Relaxed structures from a DFT study of Mo(C6H6)2 adsorbed on Mo(110) precovered with 1.7 C6H6 per nm²

They can include metastable forms and reference structures, such as a clean host or a free molecule. Learned potentials proposed many of the starting structures, and made any amorphous part.

A slab (C30H30Mo101), relaxed in rev-vdW-DF2 with the first 50 atoms held:
161
Lattice="13.6343 0 0 -4.5448 12.8545 0 0 0 27.5" pbc="T T F"
Mo 0 0 6
Mo 2.727 0 6
Mo 5.454 0 6
Mo 8.181 0 6
Mo 10.907 0 6
Mo -0.909 2.571 6
Mo 1.818 2.571 6
Mo 4.545 2.571 6
Mo 7.272 2.571 6
Mo 9.998 2.571 6
Mo -1.818 5.142 6
Mo 0.909 5.142 6
Mo 3.636 5.142 6
Mo 6.363 5.142 6
Mo 9.089 5.142 6
Mo -2.727 7.713 6
Mo 0 7.713 6
Mo 2.727 7.713 6
Mo 5.454 7.713 6
Mo 8.181 7.713 6
Mo -3.636 10.284 6
Mo -0.909 10.284 6
Mo 1.818 10.284 6
Mo 4.545 10.284 6
Mo 7.272 10.284 6
Mo 0.909 1.286 8.226
Mo 3.636 1.286 8.226
Mo 6.363 1.286 8.226
Mo 9.089 1.286 8.226
Mo 11.816 1.286 8.226
Mo 0 3.856 8.226
Mo 2.727 3.856 8.226
Mo 5.454 3.856 8.226
Mo 8.181 3.856 8.226
Mo 10.907 3.856 8.226
Mo -0.909 6.427 8.226
Mo 1.818 6.427 8.226
Mo 4.545 6.427 8.226
Mo 7.272 6.427 8.226
Mo 9.999 6.427 8.226
Mo -1.818 8.998 8.226
Mo 0.909 8.998 8.226
Mo 3.636 8.998 8.226
Mo 6.363 8.998 8.226
Mo 9.089 8.998 8.226
Mo -2.727 11.569 8.226
Mo 0 11.569 8.226
Mo 2.727 11.569 8.226
Mo 5.454 11.569 8.226
Mo 8.181 11.569 8.226
Mo -0.909 2.573 10.436
Mo 4.558 2.582 10.442
Mo 0.906 5.122 10.425
Mo 0.015 7.709 10.443
Mo 2.745 7.717 10.434
Mo -3.627 10.283 10.428
Mo -0.927 10.286 10.448
Mo 4.543 10.279 10.426
Mo -1.815 12.847 10.446
Mo 6.36 12.853 10.44
Mo 5.442 0.019 10.461
Mo 1.835 2.562 10.471
Mo 7.301 2.556 10.479
Mo 10.021 2.562 10.458
Mo 3.619 5.146 10.467
Mo 6.341 5.145 10.46
Mo 9.071 5.146 10.458
Mo 11.799 5.151 10.462
Mo -2.733 7.726 10.468
Mo 5.459 7.719 10.469
Mo 8.188 7.704 10.454
Mo 1.817 10.295 10.488
Mo 7.278 10.278 10.474
Mo 3.646 12.832 10.461
Mo -4.54 12.852 10.476
Mo 6.352 1.286 12.593
Mo 0.9 1.353 12.59
Mo -0.003 3.839 12.56
Mo 10.9 3.828 12.574
Mo 2.754 3.884 12.604
Mo 5.462 3.85 12.573
Mo 8.173 3.864 12.572
Mo -0.888 6.382 12.572
Mo 1.776 6.418 12.644
Mo -1.784 8.961 12.568
Mo 0.856 8.998 12.58
Mo 6.357 9.023 12.558
Mo 2.733 11.571 12.571
Mo 8.217 11.574 12.564
Mo 3.633 1.302 12.693
Mo 11.812 1.264 12.711
Mo 4.572 6.403 12.727
Mo 7.299 6.437 12.693
Mo 10.068 6.385 12.699
Mo 3.643 8.93 12.694
Mo 9.093 8.992 12.669
Mo 0.022 11.541 12.75
Mo -2.695 11.579 12.683
Mo 5.445 11.567 12.68
Mo 9.067 1.287 12.753
C 2.142 0.665 14.618
C 1.828 8.027 14.589
C 7.65 8.263 14.559
C 7.058 12.388 14.643
C 2.747 5.734 14.722
C 4.597 0.414 14.813
C 1.599 6.606 14.826
C 10.139 7.978 14.816
H 0.949 8.676 14.819
H 6.803 8.919 14.84
C 4.593 12.571 14.848
C 11.745 0.962 14.906
C 9.232 1.168 14.933
H 1.276 1.315 14.874
C 3.443 1.267 14.886
C 10.559 1.767 14.874
C 8.63 5.952 14.876
C 4.094 6.291 14.915
C 7.469 6.829 14.93
C 3.137 8.621 14.876
C 8.974 8.853 14.908
C -1.425 11.261 14.923
C 5.765 11.738 14.87
C -0.087 11.817 14.931
H 7.943 11.776 14.906
C -2.597 12.084 14.868
H 2.611 4.686 15.044
C 9.972 6.529 14.979
C 4.243 7.722 14.987
H 5.562 0.841 15.127
H -2.502 8.381 15.053
H 10.645 2.81 15.203
H 8.505 4.901 15.16
H 9.085 9.9 15.186
H 3.647 12.127 15.184
H 3.52 2.257 15.337
H 10.826 5.907 15.255
H 0.666 6.257 15.274
H 6.513 6.438 15.262
H -1.526 10.243 15.31
H 12.647 1.351 15.382
H 8.431 1.718 15.431
H 4.814 5.664 15.448
H 5.158 8.105 15.44
H 3.187 9.585 15.391
H 5.722 10.778 15.39
H 0.704 11.255 15.434
H -3.487 11.765 15.416
Mo 8.773 7.473 16.691
H 6.218 7.329 18.347
H 7.282 9.598 18.282
H 9.8 9.817 18.327
C 8.111 6.245 18.448
C 7.304 7.42 18.413
C 7.906 8.707 18.372
C 9.335 8.831 18.381
H 7.648 5.257 18.45
H 10.164 5.481 18.488
C 9.538 6.376 18.486
C 10.143 7.664 18.488
H -2.403 7.755 18.482

A slab (C30H30Mo101), relaxed in rev-vdW-DF2 with the first 50 atoms held:
161
Lattice="13.6343 0 0 -4.5448 12.8545 0 0 0 27.5" pbc="T T F"
Mo 0 0 6
Mo 2.727 0 6
Mo 5.454 0 6
Mo 8.181 0 6
Mo 10.907 0 6
Mo -0.909 2.571 6
Mo 1.818 2.571 6
Mo 4.545 2.571 6
Mo 7.272 2.571 6
Mo 9.998 2.571 6
Mo -1.818 5.142 6
Mo 0.909 5.142 6
Mo 3.636 5.142 6
Mo 6.363 5.142 6
Mo 9.089 5.142 6
Mo -2.727 7.713 6
Mo 0 7.713 6
Mo 2.727 7.713 6
Mo 5.454 7.713 6
Mo 8.181 7.713 6
Mo -3.636 10.284 6
Mo -0.909 10.284 6
Mo 1.818 10.284 6
Mo 4.545 10.284 6
Mo 7.272 10.284 6
Mo 0.909 1.286 8.226
Mo 3.636 1.286 8.226
Mo 6.363 1.286 8.226
Mo 9.089 1.286 8.226
Mo 11.816 1.286 8.226
Mo 0 3.856 8.226
Mo 2.727 3.856 8.226
Mo 5.454 3.856 8.226
Mo 8.181 3.856 8.226
Mo 10.907 3.856 8.226
Mo -0.909 6.427 8.226
Mo 1.818 6.427 8.226
Mo 4.545 6.427 8.226
Mo 7.272 6.427 8.226
Mo 9.999 6.427 8.226
Mo -1.818 8.998 8.226
Mo 0.909 8.998 8.226
Mo 3.636 8.998 8.226
Mo 6.363 8.998 8.226
Mo 9.089 8.998 8.226
Mo -2.727 11.569 8.226
Mo 0 11.569 8.226
Mo 2.727 11.569 8.226
Mo 5.454 11.569 8.226
Mo 8.181 11.569 8.226
Mo 2.719 0.004 10.436
Mo 8.182 0.006 10.441
Mo -0.905 2.586 10.438
Mo 4.531 2.565 10.444
Mo 6.366 5.154 10.421
Mo -0.006 7.696 10.447
Mo 8.187 7.714 10.444
Mo -3.626 10.294 10.434
Mo 1.82 10.288 10.446
Mo 6.348 12.838 10.445
Mo 5.449 0 10.485
Mo 13.626 0.01 10.465
Mo 10.014 2.549 10.453
Mo 1.819 2.568 10.48
Mo 7.269 2.575 10.466
Mo 0.939 5.132 10.469
Mo 3.657 5.14 10.465
Mo 9.093 5.134 10.479
Mo -1.812 5.15 10.456
Mo 2.704 7.719 10.458
Mo 5.436 7.715 10.476
Mo 10.897 7.726 10.468
Mo -0.901 10.274 10.474
Mo 4.523 10.304 10.452
Mo 7.28 10.277 10.45
Mo 0.904 1.216 12.604
Mo 6.429 1.289 12.589
Mo 9.081 1.318 12.608
Mo 8.184 3.871 12.559
Mo -0.9 6.429 12.564
Mo 1.812 6.433 12.588
Mo 4.52 6.423 12.575
Mo 7.297 6.454 12.647
Mo -1.825 8.988 12.581
Mo 6.321 9.034 12.562
Mo 8.183 11.543 12.567
Mo -2.735 11.569 12.578
Mo -0.065 11.594 12.593
Mo 5.465 11.555 12.565
Mo 11.817 1.245 12.657
Mo 3.637 1.324 12.718
Mo -0.04 3.835 12.69
Mo 2.712 3.881 12.744
Mo 5.488 3.871 12.659
Mo 10.902 3.855 12.735
Mo 10.039 6.409 12.702
Mo 0.905 9.001 12.691
Mo 9.07 9.005 12.672
Mo 2.721 11.559 12.698
Mo 3.651 8.98 12.758
C 7.495 8.274 14.541
C -0.426 1.738 14.644
C 5.441 2.273 14.613
C 1.069 10.711 14.62
C 10.761 2.05 14.699
C -0.204 3.176 14.842
C 5.602 3.704 14.847
C 4.415 4.516 14.757
C 8.545 6.003 14.819
C 2.094 8.47 14.849
H 6.601 8.902 14.785
H 0.406 1.059 14.919
C 11.892 1.168 14.85
C 4.155 1.631 14.891
H 6.346 1.67 14.854
C 10.919 3.501 14.887
C 3.093 3.911 14.925
C -1.361 4.029 14.873
C 7.344 6.833 14.88
C 9.988 8.089 14.854
C 8.785 8.909 14.918
C 3.423 9.066 14.943
C 0.913 9.283 14.881
C 3.523 10.515 14.9
H 0.173 11.322 14.871
C 2.36 11.351 14.883
H 9.77 1.642 14.981
C 3.003 2.47 14.972
C 9.87 6.63 14.969
H 8.458 4.951 15.108
H 4.486 5.574 15.064
H -2.685 8.541 15.134
H 6.389 6.421 15.204
H 2 7.424 15.173
H 8.848 9.971 15.171
H 4.466 10.954 15.246
H 11.766 0.166 15.265
H 6.505 4.084 15.327
H -1.212 5.035 15.281
H 10.719 6.053 15.328
H -0.002 8.902 15.34
H 4.133 0.663 15.396
H 2.1 2.037 15.396
H 0.66 3.498 15.421
H 2.327 4.505 15.428
H 2.394 12.323 15.378
H 10.169 4.013 15.495
H 4.211 8.504 15.453
Mo 8.588 7.489 16.677
H 6.02 7.283 18.307
H 7.077 9.556 18.318
H 7.456 5.213 18.357
H 9.97 5.444 18.418
C 7.916 6.202 18.389
C 9.341 6.337 18.442
C 7.105 7.375 18.381
C 7.703 8.665 18.388
C 9.13 8.795 18.414
H 9.592 9.783 18.391
C 9.943 7.626 18.485
H -2.604 7.721 18.488

A slab (C30H30Mo101), relaxed in rev-vdW-DF2 with the first 50 atoms held:
161
Lattice="13.6343 0 0 -4.5448 12.8545 0 0 0 27.5" pbc="T T F"
Mo 0 0 6
Mo 2.727 0 6
Mo 5.454 0 6
Mo 8.181 0 6
Mo 10.907 0 6
Mo -0.909 2.571 6
Mo 1.818 2.571 6
Mo 4.545 2.571 6
Mo 7.272 2.571 6
Mo 9.998 2.571 6
Mo -1.818 5.142 6
Mo 0.909 5.142 6
Mo 3.636 5.142 6
Mo 6.363 5.142 6
Mo 9.089 5.142 6
Mo -2.727 7.713 6
Mo 0 7.713 6
Mo 2.727 7.713 6
Mo 5.454 7.713 6
Mo 8.181 7.713 6
Mo -3.636 10.284 6
Mo -0.909 10.284 6
Mo 1.818 10.284 6
Mo 4.545 10.284 6
Mo 7.272 10.284 6
Mo 0.909 1.286 8.226
Mo 3.636 1.286 8.226
Mo 6.363 1.286 8.226
Mo 9.089 1.286 8.226
Mo 11.816 1.286 8.226
Mo 0 3.856 8.226
Mo 2.727 3.856 8.226
Mo 5.454 3.856 8.226
Mo 8.181 3.856 8.226
Mo 10.907 3.856 8.226
Mo -0.909 6.427 8.226
Mo 1.818 6.427 8.226
Mo 4.545 6.427 8.226
Mo 7.272 6.427 8.226
Mo 9.999 6.427 8.226
Mo -1.818 8.998 8.226
Mo 0.909 8.998 8.226
Mo 3.636 8.998 8.226
Mo 6.363 8.998 8.226
Mo 9.089 8.998 8.226
Mo -2.727 11.569 8.226
Mo 0 11.569 8.226
Mo 2.727 11.569 8.226
Mo 5.454 11.569 8.226
Mo 8.181 11.569 8.226
Mo 2.719 0.004 10.436
Mo 8.182 0.006 10.441
Mo -0.905 2.586 10.438
Mo 4.531 2.565 10.445
Mo 6.366 5.154 10.42
Mo -0.006 7.696 10.447
Mo 8.187 7.714 10.444
Mo -3.626 10.294 10.434
Mo 1.82 10.288 10.446
Mo 7.28 10.277 10.45
Mo 6.348 12.838 10.445
Mo 5.449 0.001 10.485
Mo 13.626 0.01 10.465
Mo 10.013 2.55 10.453
Mo 1.819 2.568 10.48
Mo 7.269 2.575 10.465
Mo 0.939 5.132 10.469
Mo 3.657 5.14 10.465
Mo 9.093 5.134 10.479
Mo -1.812 5.15 10.456
Mo 2.704 7.719 10.458
Mo 5.435 7.715 10.476
Mo 10.896 7.726 10.468
Mo -0.901 10.273 10.474
Mo 4.523 10.304 10.452
Mo 0.904 1.216 12.604
Mo 6.429 1.289 12.589
Mo 9.082 1.318 12.608
Mo 8.184 3.871 12.558
Mo -0.9 6.429 12.564
Mo 1.812 6.433 12.588
Mo 4.52 6.422 12.575
Mo 7.298 6.453 12.646
Mo -1.825 8.989 12.581
Mo 6.32 9.034 12.561
Mo 8.182 11.543 12.567
Mo -2.735 11.569 12.578
Mo -0.065 11.595 12.593
Mo 5.465 11.555 12.565
Mo 11.817 1.245 12.657
Mo 3.637 1.325 12.718
Mo -0.04 3.836 12.69
Mo 2.711 3.881 12.744
Mo 5.488 3.872 12.659
Mo 10.902 3.856 12.735
Mo 10.041 6.41 12.703
Mo 0.905 9.001 12.691
Mo 9.069 9.005 12.672
Mo 2.721 11.559 12.698
Mo 3.651 8.98 12.758
C 7.494 8.274 14.534
C -0.425 1.74 14.644
C 5.441 2.273 14.613
C 1.069 10.712 14.62
C 10.762 2.052 14.7
C -0.203 3.178 14.842
C 5.602 3.704 14.847
C 4.416 4.517 14.756
C 8.547 6.006 14.834
C 2.091 8.469 14.85
H 6.598 8.898 14.778
H 0.406 1.06 14.919
C 11.893 1.17 14.851
C 4.155 1.631 14.892
H 6.346 1.67 14.854
C 10.92 3.503 14.888
C 3.094 3.912 14.925
C -1.36 4.031 14.873
C 7.346 6.833 14.88
C 9.986 8.094 14.851
C 8.781 8.913 14.919
C 3.421 9.064 14.944
C 0.911 9.284 14.881
C 3.523 10.513 14.901
H 0.173 11.324 14.87
C 2.361 11.35 14.883
H 9.771 1.644 14.983
C 3.003 2.471 14.972
C 9.871 6.635 14.972
H 8.461 4.953 15.119
H 4.488 5.574 15.064
H -2.688 8.547 15.132
H 6.391 6.424 15.207
H 1.997 7.424 15.174
H 8.844 9.978 15.159
H 4.466 10.951 15.247
H 11.767 0.168 15.265
H 6.506 4.083 15.328
H -1.211 5.037 15.28
H 10.722 6.061 15.332
H -0.004 8.904 15.34
H 4.133 0.664 15.397
H 2.1 2.038 15.396
H 0.661 3.5 15.42
H 2.328 4.506 15.428
H 2.396 12.322 15.379
H 10.171 4.016 15.497
H 4.208 8.501 15.453
Mo 8.588 7.505 16.677
H 6.639 5.851 18.325
H 6.129 8.327 18.267
H 8.002 9.994 18.331
C 7.451 6.578 18.375
C 7.161 7.983 18.353
C 9.58 8.491 18.435
C 8.225 8.927 18.4
H -3.24 9.217 18.434
H 9.023 5.068 18.474
C 8.799 6.137 18.479
H 10.898 6.741 18.458
C 9.862 7.085 18.46

A slab (C30H30Mo101), relaxed in rev-vdW-DF2 with the first 50 atoms held:
161
Lattice="13.6343 0 0 -4.5448 12.8545 0 0 0 27.5" pbc="T T F"
Mo 0 0 6
Mo 2.727 0 6
Mo 5.454 0 6
Mo 8.181 0 6
Mo 10.907 0 6
Mo -0.909 2.571 6
Mo 1.818 2.571 6
Mo 4.545 2.571 6
Mo 7.272 2.571 6
Mo 9.998 2.571 6
Mo -1.818 5.142 6
Mo 0.909 5.142 6
Mo 3.636 5.142 6
Mo 6.363 5.142 6
Mo 9.089 5.142 6
Mo -2.727 7.713 6
Mo 0 7.713 6
Mo 2.727 7.713 6
Mo 5.454 7.713 6
Mo 8.181 7.713 6
Mo -3.636 10.284 6
Mo -0.909 10.284 6
Mo 1.818 10.284 6
Mo 4.545 10.284 6
Mo 7.272 10.284 6
Mo 0.909 1.286 8.226
Mo 3.636 1.286 8.226
Mo 6.363 1.286 8.226
Mo 9.089 1.286 8.226
Mo 11.816 1.286 8.226
Mo 0 3.856 8.226
Mo 2.727 3.856 8.226
Mo 5.454 3.856 8.226
Mo 8.181 3.856 8.226
Mo 10.907 3.856 8.226
Mo -0.909 6.427 8.226
Mo 1.818 6.427 8.226
Mo 4.545 6.427 8.226
Mo 7.272 6.427 8.226
Mo 9.999 6.427 8.226
Mo -1.818 8.998 8.226
Mo 0.909 8.998 8.226
Mo 3.636 8.998 8.226
Mo 6.363 8.998 8.226
Mo 9.089 8.998 8.226
Mo -2.727 11.569 8.226
Mo 0 11.569 8.226
Mo 2.727 11.569 8.226
Mo 5.454 11.569 8.226
Mo 8.181 11.569 8.226
Mo 5.455 0.015 10.437
Mo -0.903 2.58 10.418
Mo 0.914 5.14 10.429
Mo 6.354 5.126 10.449
Mo 2.736 7.722 10.432
Mo -3.637 10.291 10.444
Mo -0.923 10.266 10.444
Mo 4.536 10.288 10.434
Mo 6.347 12.848 10.444
Mo 13.63 0.004 10.466
Mo 1.82 2.561 10.466
Mo 4.545 2.585 10.464
Mo 7.299 2.564 10.468
Mo 10.022 2.567 10.464
Mo 11.804 5.141 10.472
Mo 3.626 5.161 10.46
Mo 9.071 5.151 10.467
Mo 0.009 7.705 10.453
Mo 5.463 7.702 10.473
Mo 8.182 7.714 10.467
Mo 10.886 7.727 10.464
Mo 1.809 10.293 10.465
Mo 7.267 10.284 10.482
Mo -1.805 12.833 10.452
Mo 3.634 12.852 10.479
Mo 0.918 1.305 12.561
Mo 10.892 3.85 12.581
Mo 5.456 3.855 12.57
Mo 8.165 3.858 12.582
Mo 4.536 6.411 12.58
Mo -0.928 6.462 12.578
Mo -1.797 8.99 12.558
Mo 0.916 8.977 12.576
Mo 3.619 9.004 12.575
Mo 6.29 9.036 12.58
Mo 2.724 11.51 12.602
Mo -2.733 11.604 12.608
Mo 8.249 11.578 12.588
Mo 3.625 1.293 12.726
Mo 6.323 1.266 12.694
Mo 9.072 1.311 12.742
Mo 11.849 1.298 12.654
Mo 0.034 3.872 12.653
Mo 2.739 3.86 12.741
Mo 1.805 6.44 12.68
Mo 7.269 6.441 12.683
Mo 10.049 6.38 12.72
Mo 9.073 8.992 12.688
Mo 0.001 11.534 12.66
Mo 5.45 11.613 12.72
C 0.251 5.772 14.607
C 7.468 8.15 14.555
C 1.397 12.066 14.642
C 7.268 12.58 14.618
C 10.787 1.969 14.741
C -1.053 12.355 14.706
C 6.152 0.652 14.845
C 11.973 1.156 14.841
C 1.259 3.523 14.841
C 0.071 4.333 14.828
C 2.702 5.562 14.83
C 8.485 5.859 14.844
H 6.576 8.772 14.81
C 3.64 0.952 14.881
C 9.466 1.365 14.921
C 4.986 1.495 14.868
C 2.591 4.106 14.913
H -0.628 6.41 14.855
C 1.538 6.395 14.88
C 7.303 6.715 14.922
C 9.957 7.92 14.924
C 8.772 8.765 14.937
H 2.234 11.394 14.917
C 0.086 11.484 14.853
C 5.981 11.938 14.891
H 8.174 11.978 14.859
H 10.868 3.029 15.039
C 9.815 6.465 15.008
H -2.04 11.941 14.99
C 4.829 12.78 14.972
H 8.379 4.796 15.106
H 1.16 2.495 15.206
H 3.656 5.998 15.158
H 6.324 6.293 15.166
H -2.709 8.357 15.189
H 8.847 9.813 15.23
H 12.883 1.548 15.295
H 5.118 2.508 15.261
H 10.664 5.848 15.313
H 1.593 7.397 15.31
H -0.029 10.483 15.273
H 7.012 0.979 15.429
H 2.871 1.478 15.45
H 8.701 1.961 15.426
H -0.815 3.982 15.366
H 5.958 10.973 15.403
H 3.926 12.35 15.4
H 3.365 3.569 15.465
Mo 8.541 7.339 16.702
H 5.944 7.346 18.3
H 7.163 9.532 18.306
H 7.226 5.174 18.384
C 7.755 6.127 18.414
C 7.031 7.359 18.392
C 7.722 8.598 18.393
C 9.154 8.624 18.427
H 9.687 9.576 18.406
H 9.746 5.222 18.503
C 9.184 6.158 18.502
C 9.877 7.398 18.531
H 10.969 7.412 18.548

A slab (C30H30Mo101), relaxed in rev-vdW-DF2 with the first 50 atoms held:
161
Lattice="13.6343 0 0 -4.5448 12.8545 0 0 0 27.5" pbc="T T F"
Mo 0 0 6
Mo 2.727 0 6
Mo 5.454 0 6
Mo 8.181 0 6
Mo 10.907 0 6
Mo -0.909 2.571 6
Mo 1.818 2.571 6
Mo 4.545 2.571 6
Mo 7.272 2.571 6
Mo 9.998 2.571 6
Mo -1.818 5.142 6
Mo 0.909 5.142 6
Mo 3.636 5.142 6
Mo 6.363 5.142 6
Mo 9.089 5.142 6
Mo -2.727 7.713 6
Mo 0 7.713 6
Mo 2.727 7.713 6
Mo 5.454 7.713 6
Mo 8.181 7.713 6
Mo -3.636 10.284 6
Mo -0.909 10.284 6
Mo 1.818 10.284 6
Mo 4.545 10.284 6
Mo 7.272 10.284 6
Mo 0.909 1.286 8.226
Mo 3.636 1.286 8.226
Mo 6.363 1.286 8.226
Mo 9.089 1.286 8.226
Mo 11.816 1.286 8.226
Mo 0 3.856 8.226
Mo 2.727 3.856 8.226
Mo 5.454 3.856 8.226
Mo 8.181 3.856 8.226
Mo 10.907 3.856 8.226
Mo -0.909 6.427 8.226
Mo 1.818 6.427 8.226
Mo 4.545 6.427 8.226
Mo 7.272 6.427 8.226
Mo 9.999 6.427 8.226
Mo -1.818 8.998 8.226
Mo 0.909 8.998 8.226
Mo 3.636 8.998 8.226
Mo 6.363 8.998 8.226
Mo 9.089 8.998 8.226
Mo -2.727 11.569 8.226
Mo 0 11.569 8.226
Mo 2.727 11.569 8.226
Mo 5.454 11.569 8.226
Mo 8.181 11.569 8.226
Mo 0.015 0.005 10.448
Mo 4.549 2.564 10.436
Mo 10.002 2.555 10.436
Mo -1.811 5.138 10.438
Mo 6.382 5.146 10.448
Mo 0.897 5.155 10.449
Mo 0.007 7.708 10.436
Mo 5.449 7.702 10.45
Mo 1.826 10.279 10.449
Mo 7.279 10.279 10.447
Mo -1.814 12.838 10.448
Mo 5.441 0.001 10.459
Mo 8.164 0.014 10.457
Mo 1.813 2.573 10.477
Mo 7.266 2.586 10.462
Mo 12.713 2.571 10.459
Mo 3.649 5.135 10.459
Mo 9.101 5.126 10.467
Mo 2.73 7.707 10.46
Mo 8.161 7.715 10.451
Mo 10.902 7.715 10.475
Mo -3.64 10.296 10.457
Mo -0.898 10.276 10.467
Mo 4.558 10.281 10.463
Mo 6.381 12.845 10.47
Mo 0.92 1.261 12.564
Mo 9.113 1.272 12.569
Mo 11.842 1.278 12.588
Mo 8.194 3.822 12.59
Mo 2.712 3.89 12.586
Mo 1.839 6.427 12.585
Mo 4.545 6.443 12.579
Mo 7.279 6.414 12.577
Mo 9.966 6.434 12.578
Mo -1.777 8.994 12.57
Mo 0.915 8.987 12.595
Mo 3.627 8.999 12.59
Mo 0.035 11.548 12.588
Mo 2.747 11.528 12.597
Mo -2.705 11.558 12.585
Mo 5.408 11.597 12.61
Mo 3.664 1.271 12.687
Mo 6.392 1.257 12.74
Mo 5.459 3.849 12.676
Mo 10.921 3.852 12.676
Mo -0.891 6.397 12.694
Mo 6.38 9.003 12.685
Mo 9.132 8.974 12.746
Mo 8.186 11.552 12.687
Mo 0.033 3.83 12.752
C 3.886 3.103 14.612
C 11.092 5.591 14.598
C 6.593 10.78 14.623
C 6.344 2.892 14.818
C 12.099 3.343 14.845
H 10.197 6.207 14.842
C 4.898 0.858 14.902
C 6.225 1.442 14.93
C 3.721 1.673 14.875
H 3.007 3.739 14.862
C 5.18 3.733 14.862
C -0.206 3.935 14.946
C 10.922 4.163 14.855
C -0.096 5.382 14.918
C -1.253 6.221 14.882
C 7.602 8.534 14.872
C 8.933 9.119 14.936
C 6.426 9.351 14.877
C 9.049 10.568 14.867
H 5.706 11.408 14.874
C 7.887 11.408 14.877
H 7.301 3.329 15.133
H 11.997 2.301 15.177
H 7.504 7.488 15.19
H -3.632 11.002 15.196
H 0.258 12.676 15.244
H 2.8 1.304 15.333
H 10.005 3.796 15.317
H 5.23 4.725 15.315
H 0.849 5.819 15.258
H -1.212 7.219 15.325
H 5.501 8.978 15.319
H 7.935 12.399 15.333
H 7.035 0.879 15.4
H 0.583 3.361 15.438
H 9.735 8.556 15.421
H 7.006 5.155 17.09
H 8.653 7.045 17.331
C 8.036 4.949 17.392
C 8.967 6.017 17.528
H 7.719 2.796 17.589
C 8.439 3.612 17.677
C 10.303 5.748 17.939
H 11.017 6.567 18.044
C 9.775 3.346 18.089
C 10.706 4.413 18.216
H 10.084 2.322 18.311
H 11.732 4.209 18.532
Mo 8.885 4.89 19.505
H 6.048 5.604 20.431
H 7.717 7.466 20.697
C 7.061 5.385 20.774
H 6.724 3.232 20.919
C 8.005 6.438 20.925
C 7.444 4.042 21.05
C 9.332 6.15 21.349
H 10.061 6.957 21.449
C 8.77 3.754 21.476
C 9.715 4.808 21.624
H 9.068 2.722 21.672
H 10.737 4.584 21.936
